Relaxed structures: P4/mmm TiAl(001) on Fm-3m TiN(100)

9 cells of TiAl(001) on 8 of TiN(100), with [010] along [001]; the film is strained by +0.5% and +0.5% in the plane and −0.5% along its normal. The learned potential PET-MAD placed the film on the substrate, for up to three pairs of terminations. DFT then relaxed up to 6 Å on each side of the interface, with the rest of the substrate held and the rest of the film rigid, and the same atoms of each slab alone.

The interface (27 Al, 48 N and 75 Ti atoms), relaxed in r2SCAN+rVV10:
150
Lattice="5.9858 5.9858 0 -5.9858 5.9858 0 0 0 35.84" pbc="T T F"
N -2.991 2.993 6.571
N 0.001 2.993 6.571
N -5.984 5.985 6.571
N -2.992 5.985 6.571
N 0.001 5.985 6.571
N 2.994 5.985 6.571
N -2.992 8.978 6.571
N 0.001 8.978 6.571
Ti -1.496 4.487 6.753
Ti 1.496 4.487 6.753
Ti -4.489 7.48 6.753
Ti -1.496 7.48 6.753
Ti 1.496 7.48 6.753
Ti 4.489 7.48 6.753
Ti -1.496 10.473 6.753
Ti 1.496 10.473 6.753
N -1.497 4.488 8.734
N 1.496 4.488 8.734
N -4.49 7.481 8.734
N -1.497 7.481 8.734
N 1.496 7.481 8.734
N 4.489 7.481 8.734
N -1.497 10.473 8.734
N 1.496 10.473 8.734
Ti -0.002 2.991 8.754
Ti 2.991 2.991 8.754
Ti -2.995 5.984 8.754
Ti -0.002 5.984 8.754
Ti 2.991 5.984 8.754
Ti 5.984 5.984 8.754
Ti -0.002 8.977 8.754
Ti 2.991 8.977 8.754
Ti 1.494 1.496 10.834
Ti -1.499 4.489 10.834
Ti 1.494 4.489 10.834
Ti 4.487 4.489 10.834
Ti -1.499 7.482 10.834
Ti 1.494 7.482 10.834
Ti 4.487 7.482 10.834
Ti 1.494 10.475 10.834
N -0.001 2.992 10.864
N 2.992 2.992 10.864
N -2.993 5.984 10.864
N -0.001 5.984 10.864
N 2.992 5.984 10.864
N 5.985 5.984 10.864
N -0.001 8.977 10.864
N 2.992 8.977 10.864
N 1.493 1.497 12.946
N -1.497 4.487 12.946
N -1.497 7.483 12.946
N 1.494 10.473 12.946
N -1.497 1.497 12.957
Ti -2.995 3.01 12.982
Ti -0.002 2.993 12.982
N 1.494 4.487 12.958
Ti -5.97 5.984 12.982
Ti -2.994 5.984 12.958
Ti -0.02 5.985 12.982
Ti 2.992 5.985 12.991
N 1.494 7.482 12.957
Ti -2.994 8.96 12.982
Ti -0.001 8.978 12.982
N -1.497 10.473 12.957
N -0.001 0 15.048
N 2.991 2.992 15.048
N -0.002 5.986 15.048
N 2.991 8.979 15.048
N -0.002 2.993 15.061
Ti -4.485 4.496 15.069
Ti -1.504 4.496 15.069
Ti 1.514 4.508 15.087
Ti 4.468 4.508 15.087
N -2.995 5.986 15.097
N 2.991 5.986 15.058
Ti -4.484 7.476 15.069
Ti -1.506 7.475 15.069
Ti 1.514 7.463 15.087
Ti 4.469 7.463 15.087
N -0.002 8.978 15.061
Ti -2.995 3.044 17.052
Ti -0.003 2.992 17.075
Ti -5.936 5.985 17.052
Ti -0.053 5.986 17.052
Ti 2.991 5.986 17.105
Ti -2.994 8.928 17.052
Ti 0 8.978 17.074
N 1.47 1.521 17.229
N -1.473 4.465 17.229
N -1.473 7.507 17.229
N 1.47 10.45 17.229
Ti -2.994 5.986 17.307
N 1.535 4.529 17.443
N 4.449 4.529 17.442
N 1.535 7.442 17.442
N 4.448 7.442 17.442
Ti 1.217 1.776 19.26
Ti -1.218 4.211 19.26
Ti -1.219 7.761 19.26
Ti 1.215 10.196 19.26
Ti 2.992 4.087 19.365
Ti 1.091 5.987 19.365
Ti 4.892 5.988 19.365
Ti 2.992 7.887 19.365
Ti -2.994 5.986 20.061
Al -0.979 2.016 21.334
Al 0.978 3.973 21.334
Al 0.977 8.001 21.334
Al -0.98 9.959 21.334
Al 2.992 5.987 21.387
Al -2.994 3.826 21.463
Al -5.155 5.987 21.463
Al -0.833 5.987 21.463
Al -2.994 8.148 21.463
Ti 0.979 2.014 23.408
Ti -0.981 3.974 23.408
Ti 2.992 4.011 23.413
Ti -2.994 5.987 23.354
Ti 1.016 5.987 23.413
Ti 4.968 5.987 23.413
Ti -0.981 8 23.408
Ti 2.992 7.963 23.413
Ti 0.979 9.96 23.408
Al -0.999 1.996 25.396
Al -2.994 3.992 25.396
Al 0.997 3.992 25.396
Al -4.989 5.987 25.396
Al -0.999 5.987 25.396
Al 2.992 5.987 25.396
Al -2.994 7.982 25.396
Al 0.997 7.982 25.396
Al -0.999 9.977 25.396
Ti 0.998 1.996 27.418
Ti -0.998 3.992 27.418
Ti 2.993 3.992 27.418
Ti -2.993 5.987 27.418
Ti 0.998 5.987 27.418
Ti 4.988 5.987 27.418
Ti -0.998 7.982 27.418
Ti 2.993 7.982 27.418
Ti 0.998 9.977 27.418
Al -0.998 1.997 29.31
Al -2.993 3.993 29.31
Al 0.998 3.993 29.31
Al -4.988 5.988 29.31
Al -0.998 5.988 29.31
Al 2.993 5.988 29.31
Al -2.993 7.983 29.31
Al 0.998 7.983 29.31
Al -0.998 9.978 29.31

The strained slab of P4/mmm TiAl(001) alone (27 Al and 27 Ti atoms), relaxed in r2SCAN+rVV10:
54
Lattice="5.9858 5.9858 0 -5.9858 5.9858 0 0 0 23.04" pbc="T T F"
Ti 0.997 1.997 6.588
Ti -0.997 3.991 6.589
Ti 2.993 3.992 6.588
Ti -2.992 5.986 6.588
Ti 0.999 5.986 6.589
Ti 4.987 5.988 6.589
Ti -0.998 7.981 6.588
Ti 2.993 7.981 6.589
Ti 0.998 9.977 6.588
Al -0.997 1.996 8.51
Al -2.993 3.991 8.509
Al 0.998 3.991 8.51
Al -4.988 5.987 8.509
Al -0.997 5.986 8.509
Al 2.993 5.986 8.51
Al -2.993 7.982 8.509
Al 0.998 7.982 8.509
Al -0.998 9.977 8.509
Ti 0.998 1.996 10.53
Ti -0.998 3.991 10.531
Ti 2.993 3.991 10.531
Ti -2.993 5.987 10.531
Ti 0.997 5.987 10.531
Ti 4.988 5.987 10.53
Ti -0.998 7.982 10.53
Ti 2.993 7.982 10.531
Ti 0.997 9.977 10.53
Al -0.997 1.996 12.515
Al -2.993 3.991 12.515
Al 0.998 3.991 12.515
Al -4.988 5.987 12.515
Al -0.998 5.987 12.515
Al 2.993 5.987 12.515
Al -2.993 7.982 12.515
Al 0.998 7.982 12.515
Al -0.998 9.977 12.515
Ti 0.999 1.996 14.537
Ti -0.996 3.991 14.537
Ti 2.994 3.991 14.537
Ti -2.992 5.987 14.537
Ti 0.999 5.987 14.537
Ti 4.99 5.987 14.537
Ti -0.996 7.982 14.537
Ti 2.994 7.982 14.537
Ti 0.999 9.977 14.537
Al -0.996 1.997 16.429
Al -2.992 3.992 16.429
Al 0.999 3.992 16.429
Al -4.987 5.988 16.429
Al -0.996 5.988 16.429
Al 2.994 5.988 16.429
Al -2.992 7.983 16.429
Al 0.999 7.983 16.429
Al -0.996 9.978 16.429

The interface (27 Al, 48 N and 75 Ti atoms), relaxed in r2SCAN+rVV10:
150
Lattice="5.9858 5.9858 0 -5.9858 5.9858 0 0 0 36" pbc="T T F"
N -2.991 2.993 6.534
N 0.001 2.993 6.534
N -5.984 5.985 6.534
N -2.992 5.985 6.534
N 0.001 5.985 6.534
N 2.994 5.985 6.534
N -2.992 8.978 6.534
N 0.001 8.978 6.534
Ti -1.496 4.487 6.716
Ti 1.496 4.487 6.716
Ti -4.489 7.48 6.716
Ti -1.496 7.48 6.716
Ti 1.496 7.48 6.716
Ti 4.489 7.48 6.716
Ti -1.496 10.473 6.716
Ti 1.496 10.473 6.716
Ti -0.002 2.991 8.717
Ti 2.991 2.991 8.717
N -1.497 4.488 8.697
N 1.496 4.488 8.697
Ti -2.995 5.984 8.717
Ti -0.002 5.984 8.717
Ti 2.991 5.984 8.717
Ti 5.984 5.984 8.717
N -4.49 7.481 8.697
N -1.497 7.481 8.697
N 1.496 7.481 8.697
N 4.489 7.481 8.697
Ti -0.002 8.977 8.717
Ti 2.991 8.977 8.717
N -1.497 10.473 8.697
N 1.496 10.473 8.697
Ti 1.494 1.496 10.797
N -0.001 2.992 10.827
N 2.992 2.992 10.827
Ti -1.499 4.489 10.797
Ti 1.494 4.489 10.797
Ti 4.487 4.489 10.797
N -2.993 5.984 10.827
N -0.001 5.984 10.827
N 2.992 5.984 10.827
N 5.985 5.984 10.827
Ti -1.499 7.482 10.797
Ti 1.494 7.482 10.797
Ti 4.487 7.482 10.797
N -0.001 8.977 10.827
N 2.992 8.977 10.827
Ti 1.494 10.475 10.797
N 1.493 1.493 12.9
Ti -0.015 2.993 12.948
Ti 2.99 2.993 12.901
N -1.497 4.49 12.924
N 1.492 4.491 12.9
N 4.49 4.491 12.9
Ti -2.995 5.971 12.948
Ti -0.001 5.984 12.948
Ti 2.991 5.998 12.948
Ti 5.986 5.985 12.948
N -1.496 7.479 12.9
N 1.493 7.48 12.924
N 4.489 7.48 12.924
Ti 0.013 8.978 12.948
N 1.493 10.476 12.924
Ti 2.991 8.978 12.977
Ti 1.515 1.516 15.026
Ti 1.515 4.469 15.026
Ti 4.468 4.469 15.025
N -0.002 5.986 15.04
N 5.984 5.986 15.04
Ti -1.519 7.502 15.026
N 0.006 2.993 15.055
N 2.991 2.992 15.07
Ti -1.508 4.48 15.051
N -2.995 5.994 15.055
N 2.991 5.978 15.056
Ti 1.504 7.492 15.051
Ti 4.478 7.491 15.051
N -0.01 8.978 15.056
N 2.991 8.979 15.101
Ti 1.504 10.466 15.051
Ti -0.002 5.985 17.042
Ti 5.984 5.986 17.042
N 1.483 1.484 17.093
Ti 0.056 2.993 17.103
N 1.483 4.501 17.094
N 4.5 4.501 17.093
Ti 2.991 5.928 17.103
Ti -2.994 6.043 17.103
N -1.486 7.47 17.093
Ti -0.06 8.978 17.103
Ti 2.991 8.979 17.131
Ti 2.991 2.992 17.281
N -1.479 4.509 17.334
N 1.475 7.462 17.334
N 4.507 7.463 17.334
N 1.475 10.495 17.334
Al -1.116 4.873 19.42
Al 1.111 7.1 19.42
Al 4.87 7.1 19.42
Al 1.111 10.859 19.42
Al 1.04 2.994 19.697
Al 2.99 4.944 19.697
Al -2.995 7.03 19.697
Al -1.046 8.979 19.697
Al 2.99 8.979 19.887
Ti 0.969 0.973 21.526
Ti -0.965 2.994 21.545
Ti -2.996 5.024 21.545
Ti 0.969 5.015 21.526
Ti 5.012 5.015 21.526
Ti 2.99 6.949 21.545
Ti -0.974 6.958 21.526
Ti 0.96 8.979 21.545
Ti 2.99 2.994 21.577
Al 2.99 8.98 23.54
Al 0.992 2.994 23.553
Al -0.996 4.993 23.558
Al 2.99 4.992 23.553
Al -2.996 6.981 23.553
Al 0.991 6.98 23.558
Al 4.99 6.98 23.558
Al -0.997 8.98 23.553
Al 0.991 10.979 23.558
Ti 0.995 0.998 25.529
Ti -1 2.994 25.529
Ti 2.99 2.994 25.529
Ti -2.996 4.989 25.529
Ti 0.995 4.989 25.529
Ti 4.985 4.989 25.529
Ti -1 6.984 25.529
Ti 2.99 6.984 25.529
Ti 0.995 8.979 25.529
Al -1.001 1.001 27.535
Al -2.996 2.997 27.535
Al 0.994 2.997 27.535
Al -4.992 4.992 27.535
Al -1.001 4.992 27.535
Al 2.989 4.992 27.535
Al -2.996 6.987 27.535
Al 0.994 6.987 27.535
Al -1.001 8.982 27.535
Ti 0.992 0.997 29.439
Ti -1.003 2.992 29.439
Ti 2.987 2.992 29.439
Ti -2.999 4.987 29.439
Ti 0.992 4.987 29.439
Ti 4.982 4.987 29.439
Ti -1.003 6.982 29.439
Ti 2.987 6.983 29.439
Ti 0.992 8.978 29.439

The strained slab of P4/mmm TiAl(001) alone (27 Al and 27 Ti atoms), relaxed in r2SCAN+rVV10:
54
Lattice="5.9858 5.9858 0 -5.9858 5.9858 0 0 0 23.04" pbc="T T F"
Al 0.996 2.993 6.612
Al -0.999 4.989 6.611
Al 2.991 4.989 6.612
Al -2.995 6.984 6.612
Al 0.996 6.984 6.612
Al 4.987 6.984 6.611
Al -0.999 8.979 6.612
Al 2.991 8.979 6.611
Al 0.996 10.974 6.611
Ti 0.996 0.998 8.49
Ti -0.999 2.993 8.49
Ti 2.991 2.993 8.49
Ti -2.994 4.989 8.49
Ti 0.996 4.989 8.49
Ti 4.987 4.989 8.49
Ti -0.999 6.984 8.49
Ti 2.991 6.984 8.49
Ti 0.996 8.979 8.49
Al -0.999 0.998 10.535
Al -2.995 2.993 10.535
Al 0.996 2.993 10.535
Al -4.99 4.989 10.535
Al -0.999 4.989 10.535
Al 2.991 4.989 10.535
Al -2.995 6.984 10.535
Al 0.996 6.984 10.535
Al -0.999 8.979 10.535
Ti 0.996 0.998 12.522
Ti -0.999 2.993 12.522
Ti 2.991 2.993 12.522
Ti -2.994 4.989 12.522
Ti 0.996 4.989 12.522
Ti 4.987 4.989 12.522
Ti -0.999 6.984 12.522
Ti 2.991 6.984 12.522
Ti 0.996 8.979 12.522
Al -1 1.001 14.529
Al -2.995 2.996 14.529
Al 0.995 2.996 14.529
Al -4.99 4.992 14.529
Al -1 4.992 14.529
Al 2.991 4.992 14.529
Al -2.995 6.987 14.529
Al 0.995 6.987 14.529
Al -1 8.982 14.529
Ti 0.993 0.996 16.433
Ti -1.002 2.992 16.433
Ti 2.988 2.992 16.433
Ti -2.998 4.987 16.433
Ti 0.993 4.987 16.433
Ti 4.983 4.987 16.433
Ti -1.002 6.982 16.433
Ti 2.988 6.982 16.433
Ti 0.993 8.977 16.433
